Relaxed surfaces of Mg2CdTeO6 (R3)

Miller indices refer to the conventional cell with roughly a = 5.3 Å, c = 14.2 Å. A slab's termination, or an adsorbate's site, needn't be the most stable one. Unless it was free, the lattice is the bulk crystal's, which may come from another functional.

A (0001) slab (3 Cd, 6 Mg, 18 O and 3 Te atoms), relaxed in r2SCAN with the first 10 atoms held:
30
Lattice="5.2746 0 0 -2.6373 4.568 0 0 0 27.8101" pbc="T T F"
Cd 0 3.045 11.947
O 3.796 0.147 12.744
O 0.866 1.207 12.744
O 3.249 3.214 12.744
Mg 2.637 1.523 13.653
Te 0 0 14.008
O 1.675 0.069 14.959
O 4.377 1.417 14.959
O 1.859 3.083 14.959
Mg 0 3.045 15.863
Cd 0 0 7.639
O 3.222 0.097 8.016
O 1.11 1.729 8.016
O 3.58 2.742 8.016
Mg 0 3.045 8.995
Te 2.637 1.523 9.158
O 1.842 0.064 10.202
O 4.298 1.563 10.202
O 1.772 2.941 10.202
Mg 0 0 11.08
Cd 2.637 1.523 16.617
O 0.642 1.674 17.554
O -1.508 3.175 17.554
O 0.866 4.286 17.554
Mg 0 0 18.588
Te 0 3.045 18.77
O -0.748 1.603 19.771
O 1.623 3.118 19.771
O -0.875 4.414 19.771
Mg 2.637 1.523 20.035
